Relaxed structures: Pm-3m LaMg(100) on Im-3m Cs(100)

5 cells of LaMg(100) on 2 of Cs(100), with [02-1] along [01-1]; the film is strained by −1.7% and −1.7% in the plane and +2.4% along its normal. The learned potential PET-MAD placed the film on the substrate, for up to three pairs of terminations. DFT then relaxed up to 6 Å on each side of the interface, with the rest of the substrate held and the rest of the film rigid, and the same atoms of each slab alone.

The interface (8 Cs, 15 La and 15 Mg atoms), relaxed in r2SCAN+rVV10:
38
Lattice="6.1606 6.1606 0 -6.1606 6.1606 0 0 0 33.6" pbc="T T F"
Cs -3.079 3.079 6.516
Cs -3.079 9.239 6.516
Cs 0.001 6.155 9.593
Cs 0.001 12.316 9.593
Cs -2.669 4.048 13.632
Cs -3.056 8.629 13.578
Cs 1.124 6.657 14.23
Cs 5.501 6.011 14.284
Mg 2.734 4.346 17.111
Mg -1.18 5.644 17.143
Mg -4.473 6.969 17.137
Mg 3.877 8.283 17.12
Mg 0.25 9.386 17.062
La 5.179 5.73 19.132
La 1.461 6.885 19.141
La 0.239 3.22 19.169
La -3.523 4.448 19.219
La -2.155 8.178 19.21
Mg 2.712 4.465 21.16
Mg -0.999 5.68 21.169
Mg -4.68 6.937 21.17
Mg 3.928 8.15 21.16
Mg 0.24 9.389 21.182
La 0.24 3.227 23.169
La -3.456 4.459 23.169
La 5.169 5.692 23.169
La 1.472 6.924 23.169
La -2.224 8.156 23.169
Mg 2.707 4.457 25.194
Mg -0.99 5.689 25.194
Mg -4.686 6.921 25.194
Mg 3.939 8.153 25.194
Mg 0.243 9.385 25.194
La 0.242 3.222 27.095
La -3.454 4.454 27.095
La 5.17 5.686 27.095
La 1.474 6.918 27.095
La -2.222 8.15 27.095

The strained slab of Pm-3m LaMg(100) alone (15 La and 15 Mg atoms), relaxed in r2SCAN+rVV10:
30
Lattice="6.1606 6.1606 0 -6.1606 6.1606 0 0 0 23.04" pbc="T T F"
Mg 2.688 4.462 6.437
Mg -0.992 5.688 6.445
Mg -4.705 6.933 6.448
Mg 3.942 8.169 6.449
Mg 0.247 9.39 6.445
La 0.24 3.241 8.565
La -3.46 4.47 8.559
La 5.156 5.688 8.559
La 1.474 6.923 8.561
La -2.231 8.164 8.558
Mg 2.701 4.465 10.617
Mg -0.997 5.701 10.612
Mg -4.695 6.931 10.61
Mg 3.934 8.162 10.61
Mg 0.235 9.392 10.609
La 0.235 3.235 12.612
La -3.461 4.468 12.612
La 5.164 5.7 12.612
La 1.468 6.932 12.612
La -2.229 8.164 12.612
Mg 2.702 4.465 14.637
Mg -0.994 5.697 14.637
Mg -4.691 6.929 14.637
Mg 3.934 8.161 14.637
Mg 0.238 9.393 14.637
La 0.237 3.23 16.538
La -3.459 4.462 16.538
La 5.166 5.694 16.538
La 1.469 6.926 16.538
La -2.227 8.158 16.538

The interface (8 Cs, 15 La and 15 Mg atoms), relaxed in r2SCAN+rVV10:
38
Lattice="6.1606 6.1606 0 -6.1606 6.1606 0 0 0 35.84" pbc="T T F"
Cs -3.079 3.079 7.089
Cs -3.079 9.239 7.089
Cs 0.001 6.155 10.166
Cs 0.001 12.316 10.166
Cs 2.758 9.016 13.464
Cs -2.822 9.386 13.497
Cs 0.185 0.303 15.252
Cs -0.274 5.756 15.369
La 0.853 3.173 18.739
La -2.932 4.457 18.691
La 2.219 6.916 18.684
La -1.627 8.294 18.671
La -0.41 11.802 18.99
Mg -0.376 5.73 20.549
Mg -1.643 2.052 20.702
Mg 3.238 4.433 20.725
Mg -4.016 6.96 20.683
Mg 0.892 9.296 20.693
La 0.815 3.235 22.628
La -2.84 4.491 22.615
La 2.083 6.899 22.64
La -1.591 8.156 22.625
La -0.372 11.849 22.602
Mg -1.614 1.997 24.631
Mg 3.314 4.462 24.631
Mg -0.382 5.694 24.631
Mg -4.078 6.926 24.631
Mg 0.85 9.39 24.631
La 0.849 3.228 26.668
La -2.847 4.46 26.668
La 2.081 6.924 26.668
La -1.615 8.156 26.668
La -0.383 11.853 26.668
Mg -1.614 1.991 28.708
Mg 3.314 4.456 28.708
Mg -0.382 5.688 28.708
Mg -4.078 6.92 28.708
Mg 0.85 9.384 28.708

The strained slab of Pm-3m LaMg(100) alone (15 La and 15 Mg atoms), relaxed in r2SCAN+rVV10:
30
Lattice="6.1606 6.1606 0 -6.1606 6.1606 0 0 0 23.04" pbc="T T F"
La 0.856 3.233 6.601
La -2.834 4.469 6.597
La 2.089 6.927 6.594
La -1.608 8.166 6.599
La -0.373 11.858 6.601
Mg -1.611 2.002 8.48
Mg 3.32 4.468 8.482
Mg -0.373 5.701 8.483
Mg -4.069 6.93 8.482
Mg 0.863 9.392 8.478
La 0.857 3.233 10.43
La -2.837 4.467 10.432
La 2.092 6.929 10.434
La -1.604 8.165 10.431
La -0.373 11.858 10.429
Mg -1.605 2.003 12.45
Mg 3.323 4.468 12.45
Mg -0.373 5.7 12.45
Mg -4.07 6.932 12.45
Mg 0.859 9.396 12.45
La 0.858 3.234 14.487
La -2.839 4.466 14.487
La 2.09 6.93 14.487
La -1.606 8.162 14.487
La -0.374 11.859 14.487
Mg -1.605 1.997 16.526
Mg 3.323 4.462 16.526
Mg -0.373 5.694 16.526
Mg -4.069 6.926 16.526
Mg 0.859 9.39 16.526
